Relaxed surfaces of VB3 (C2/m)

Miller indices refer to the conventional cell with roughly a = 7.6 Å, b = 2.9 Å, c = 5.9 Å, beta = 110.3°. A slab's termination, or an adsorbate's site, needn't be the most stable one. Unless it was free, the lattice is the bulk crystal's, which may come from another functional.

A (111) slab with C added as an adsorbate (B48CV16), relaxed in RPBE with the first 32 atoms held:
65
Lattice="3.2532 6.5859 0 -8.2053 0 0 0 0 22.8405" pbc="T T F"
B -4.065 2.981 6.233
B 0.038 2.981 6.233
V -6.081 2.048 6.422
V -1.978 2.048 6.422
B -5.279 4.104 6.359
B -1.176 4.104 6.359
B -7.107 0.085 6.453
B -3.005 0.085 6.453
B -4.089 1.319 6.612
B 0.013 1.319 6.612
V -1.908 6.044 7.044
V 2.195 6.044 7.044
B -2.732 3.897 7.071
B 1.371 3.897 7.071
B -3.998 5.125 7.233
B 0.104 5.125 7.233
B -5.054 1.514 8.342
B -0.951 1.514 8.342
B -6.388 2.702 8.496
B -2.286 2.702 8.496
V -7.152 0.557 8.692
V -3.05 0.557 8.692
B -4.977 5.164 8.786
B -0.875 5.164 8.786
B -1.885 6.537 9.204
B 2.217 6.537 9.204
V -2.963 4.554 9.345
V 1.14 4.554 9.345
B -3.769 2.401 9.485
B 0.334 2.401 9.485
B -5.078 3.608 9.64
B -0.975 3.608 9.64
B -6.119 0.043 10.7
B -2.013 0.037 10.692
B -7.445 1.241 10.847
B -3.315 1.245 10.853
V -4.975 5.671 10.989
V -0.878 5.678 10.99
B -6.057 3.688 11.121
B -1.953 3.693 11.142
V -4.029 3.089 11.642
B -2.965 5.07 11.554
B 1.143 5.051 11.557
V 0.053 3.07 11.691
B -4.811 0.947 11.827
B -0.716 0.921 11.868
B -6.144 2.12 11.985
B -2.038 2.132 12.019
B 0.134 5.124 13.023
B -3.934 5.145 13.124
B -1.103 6.369 13.227
V -6.013 4.177 13.29
V -1.94 4.208 13.294
B 2.963 6.345 13.258
B 1.1 2.262 13.599
B -2.998 2.37 13.743
V -5.114 1.61 13.897
V -0.985 1.613 13.939
B -4.081 3.589 13.9
B -3.043 0.721 14.028
B -2.641 6.137 13.987
B -7.139 0.636 14.097
B 0.109 3.588 14.113
B 1.433 6.113 14.245
C 0.825 4.807 14.638

A (111) slab with C added as an adsorbate (B48CV16), relaxed in RPBE with the first 32 atoms held:
65
Lattice="3.2532 6.5859 0 -8.2053 0 0 0 0 22.8405" pbc="T T F"
B -4.065 2.981 6.233
B 0.038 2.981 6.233
V -6.081 2.048 6.422
V -1.978 2.048 6.422
B -5.279 4.104 6.359
B -1.176 4.104 6.359
B -7.107 0.085 6.453
B -3.005 0.085 6.453
B -4.089 1.319 6.612
B 0.013 1.319 6.612
V -1.908 6.044 7.044
V 2.195 6.044 7.044
B -2.732 3.897 7.071
B 1.371 3.897 7.071
B -3.998 5.125 7.233
B 0.104 5.125 7.233
B -5.054 1.514 8.342
B -0.951 1.514 8.342
B -6.388 2.702 8.496
B -2.286 2.702 8.496
V -7.152 0.557 8.692
V -3.05 0.557 8.692
B -4.977 5.164 8.786
B -0.875 5.164 8.786
B -1.885 6.537 9.204
B 2.217 6.537 9.204
V -2.963 4.554 9.345
V 1.14 4.554 9.345
B -3.769 2.401 9.485
B 0.334 2.401 9.485
B -5.078 3.608 9.64
B -0.975 3.608 9.64
B -2.011 0.029 10.688
B -6.114 0.058 10.709
B -7.442 1.24 10.842
B -3.316 1.247 10.853
V -4.969 5.679 10.995
V -0.87 5.679 11
B -6.047 3.685 11.13
B -1.957 3.702 11.147
B 1.152 5.048 11.525
V 0.06 3.08 11.646
B -2.955 5.08 11.588
V -4.031 3.089 11.651
B -0.739 0.944 11.836
B -4.786 0.944 11.868
B -6.158 2.105 11.967
B -2.053 2.144 12.035
B 0.191 5.079 13.041
B -3.908 5.152 13.153
B -1.078 6.331 13.159
B 3 6.334 13.244
V -6.02 4.198 13.278
V -1.901 4.202 13.329
B 1.109 2.292 13.639
B -2.977 2.322 13.728
V -0.978 1.611 13.922
V -5.094 1.666 13.896
B 0.055 3.544 13.859
B -4.057 3.585 13.892
B 1.435 6.134 13.887
B -7.101 0.593 13.993
B -3.076 0.612 14.384
B -2.501 6.202 14.355
C -4.397 0.014 14.871

A (111) slab with O added as an adsorbate (B48OV16), relaxed in RPBE with the first 32 atoms held:
65
Lattice="3.2532 6.5859 0 -8.2053 0 0 0 0 22.8405" pbc="T T F"
B -4.065 2.981 6.233
B 0.038 2.981 6.233
V -6.081 2.048 6.422
V -1.978 2.048 6.422
B -5.279 4.104 6.359
B -1.176 4.104 6.359
B -7.107 0.085 6.453
B -3.005 0.085 6.453
B -4.089 1.319 6.612
B 0.013 1.319 6.612
V -1.908 6.044 7.044
V 2.195 6.044 7.044
B -2.732 3.897 7.071
B 1.371 3.897 7.071
B -3.998 5.125 7.233
B 0.104 5.125 7.233
B -5.054 1.514 8.342
B -0.951 1.514 8.342
B -6.388 2.702 8.496
B -2.286 2.702 8.496
V -7.152 0.557 8.692
V -3.05 0.557 8.692
B -4.977 5.164 8.786
B -0.875 5.164 8.786
B -1.885 6.537 9.204
B 2.217 6.537 9.204
V -2.963 4.554 9.345
V 1.14 4.554 9.345
B -3.769 2.401 9.485
B 0.334 2.401 9.485
B -5.078 3.608 9.64
B -0.975 3.608 9.64
B -6.117 0.034 10.698
B -2.018 0.037 10.709
B -7.432 1.235 10.846
B -3.339 1.238 10.846
V -4.979 5.673 10.993
V -0.872 5.679 10.995
B -6.055 3.697 11.141
B -1.948 3.697 11.133
V 0.068 3.082 11.644
B -2.961 5.062 11.555
B 1.136 5.068 11.562
V -4.044 3.081 11.676
B -0.713 0.933 11.834
B -4.804 0.932 11.856
B -6.141 2.129 11.997
B -2.042 2.129 11.984
B -3.916 5.134 13.057
B 0.183 5.103 13.138
V -6.024 4.157 13.319
V -1.9 4.187 13.298
B -1.096 6.328 13.289
B 2.997 6.312 13.265
B -2.968 2.279 13.582
B 1.057 2.273 13.61
V -5.13 1.614 13.931
V -1.012 1.586 13.908
B 0.027 3.536 13.896
B -3.963 3.617 14.018
B -2.632 6.12 14.021
B 1.465 6.111 14.018
B -7.123 0.627 14.083
B -3.008 0.649 14.115
O -4.946 3.369 14.979

A (111) slab with O added as an adsorbate (B48OV16), relaxed in RPBE with the first 32 atoms held:
65
Lattice="3.2532 6.5859 0 -8.2053 0 0 0 0 22.8405" pbc="T T F"
B -4.065 2.981 6.233
B 0.038 2.981 6.233
V -6.081 2.048 6.422
V -1.978 2.048 6.422
B -5.279 4.104 6.359
B -1.176 4.104 6.359
B -7.107 0.085 6.453
B -3.005 0.085 6.453
B -4.089 1.319 6.612
B 0.013 1.319 6.612
V -1.908 6.044 7.044
V 2.195 6.044 7.044
B -2.732 3.897 7.071
B 1.371 3.897 7.071
B -3.998 5.125 7.233
B 0.104 5.125 7.233
B -5.054 1.514 8.342
B -0.951 1.514 8.342
B -6.388 2.702 8.496
B -2.286 2.702 8.496
V -7.152 0.557 8.692
V -3.05 0.557 8.692
B -4.977 5.164 8.786
B -0.875 5.164 8.786
B -1.885 6.537 9.204
B 2.217 6.537 9.204
V -2.963 4.554 9.345
V 1.14 4.554 9.345
B -3.769 2.401 9.485
B 0.334 2.401 9.485
B -5.078 3.608 9.64
B -0.975 3.608 9.64
B -6.116 0.039 10.704
B -2.016 0.031 10.7
B -7.431 1.243 10.854
B -3.32 1.24 10.857
V -4.983 5.678 11.003
V -0.874 5.674 10.996
B -6.053 3.684 11.129
B -1.951 3.694 11.133
V 0.06 3.087 11.647
B -2.963 5.066 11.554
B 1.14 5.058 11.552
V -4.034 3.079 11.65
B -4.794 0.932 11.858
B -0.71 0.943 11.855
B -6.142 2.115 11.987
B -2.035 2.139 12.005
B -3.94 5.118 13.109
B 0.171 5.114 13.099
B 2.979 6.34 13.246
V -6.027 4.163 13.272
V -1.927 4.186 13.288
B -1.078 6.335 13.283
B -3.013 2.324 13.67
B 1.082 2.313 13.713
V -5.142 1.613 13.91
B -4.083 3.566 13.886
B 0.012 3.557 13.888
V -1.013 1.597 13.953
B -2.65 6.13 13.981
B -7.135 0.644 14.098
B 1.489 6.039 14.105
B -3.097 0.706 14.224
O -2.182 0.205 15.271
